Relaxed structures: Pt(001) on Al2O3(100) (β-gallia structure)

The metal film is strained to fit the substrate, and the learned potential PET-MAD placed it. DFT then relaxed the substrate's upper half and the film's two nearest planes, with the rest of the film rigid.

The substrate's slab alone (32 Al and 48 O atoms), relaxed in r2SCAN+rVV10:
80
Lattice="5.8096 5.6114 0 -5.8096 5.6114 0 0 0 29.3036" pbc="T T F"
O 0 0.238 5.529
O 0 2.686 5.5
O -2.905 5.85 5.529
O 0 5.85 5.529
O 2.905 5.85 5.529
O -2.905 8.297 5.5
O 0 8.297 5.5
O 2.905 8.297 5.5
Al -1.452 1.467 5.748
Al 1.452 1.467 5.748
Al -1.452 7.078 5.748
Al 1.453 7.078 5.748
Al -2.905 4.261 6.349
Al 0 4.261 6.349
Al 2.905 4.261 6.349
Al 0 9.873 6.349
O -4.357 4.24 7.364
O -1.453 4.24 7.364
O 1.452 4.24 7.364
O 4.357 4.24 7.364
O -1.453 1.496 7.563
O 1.452 1.496 7.563
O -1.453 7.108 7.563
O 1.452 7.108 7.563
Al 0 1.459 8.522
Al -2.905 7.07 8.522
Al 0 7.07 8.522
Al 2.905 7.07 8.522
Al -4.357 4.338 9.262
Al -1.452 4.338 9.262
Al 1.452 4.338 9.262
Al 4.357 4.338 9.262
O -2.905 5.516 9.298
O 0 5.516 9.298
O 2.905 5.516 9.298
O 0 11.127 9.298
O -2.905 2.982 9.437
O 0 2.982 9.437
O 2.905 2.982 9.437
O 0 8.594 9.437
O -1.453 4.164 11.191
O 1.452 4.164 11.191
O -1.453 9.776 11.191
O 1.452 9.776 11.191
O -1.453 1.654 11.305
O 1.452 1.654 11.305
O -1.453 7.266 11.305
O 1.452 7.266 11.305
Al -2.905 2.824 11.384
Al -0.001 2.824 11.384
Al 2.904 2.824 11.384
Al -0.001 8.435 11.384
Al -4.357 5.706 12.082
Al -1.452 5.706 12.082
Al 1.453 5.706 12.082
Al 4.358 5.706 12.082
O 0 0.058 13.048
O -2.904 5.669 13.048
O 0 5.669 13.048
O 2.905 5.669 13.048
O -2.905 2.916 13.268
O 0 2.916 13.268
O 2.904 2.915 13.268
O 0 8.527 13.268
Al -1.453 2.897 14.28
Al 1.452 2.897 14.28
Al -1.453 8.509 14.28
Al 1.452 8.509 14.28
Al 0 0.081 14.865
Al -2.905 5.693 14.865
Al 0 5.693 14.865
Al 2.905 5.693 14.865
O -4.357 4.475 15.118
O -1.452 4.475 15.118
O 1.452 4.475 15.118
O 4.357 4.475 15.118
O -4.357 6.919 15.093
O -1.453 6.919 15.093
O 1.452 6.919 15.093
O 4.357 6.919 15.093

The strained film alone (36 Pt atoms), relaxed in r2SCAN+rVV10:
36
Lattice="5.8096 5.6114 0 -5.8096 5.6114 0 0 0 29.3036" pbc="T T F"
Pt -0.337 0.815 17.301
Pt -2.273 2.685 17.301
Pt 1.6 2.685 17.301
Pt -4.21 4.555 17.301
Pt -0.337 4.555 17.301
Pt 3.536 4.555 17.301
Pt -2.273 6.426 17.301
Pt 1.6 6.426 17.301
Pt -0.337 8.296 17.301
Pt -0.338 2.685 19.311
Pt -2.274 4.556 19.311
Pt 1.599 4.556 19.311
Pt -4.211 6.426 19.311
Pt -0.337 6.426 19.311
Pt 3.536 6.426 19.311
Pt -2.274 8.296 19.311
Pt 1.599 8.297 19.311
Pt -0.337 10.167 19.311
Pt -0.338 0.816 21.342
Pt -2.274 2.686 21.342
Pt 1.599 2.686 21.342
Pt -4.211 4.556 21.342
Pt -0.338 4.556 21.342
Pt 3.535 4.557 21.342
Pt -2.274 6.427 21.342
Pt 1.599 6.427 21.342
Pt -0.338 8.297 21.342
Pt -0.338 2.686 23.305
Pt -2.274 4.557 23.305
Pt 1.599 4.557 23.305
Pt -4.211 6.427 23.305
Pt -0.338 6.427 23.305
Pt 3.535 6.427 23.305
Pt -2.274 8.297 23.305
Pt 1.599 8.298 23.305
Pt -0.338 10.168 23.305
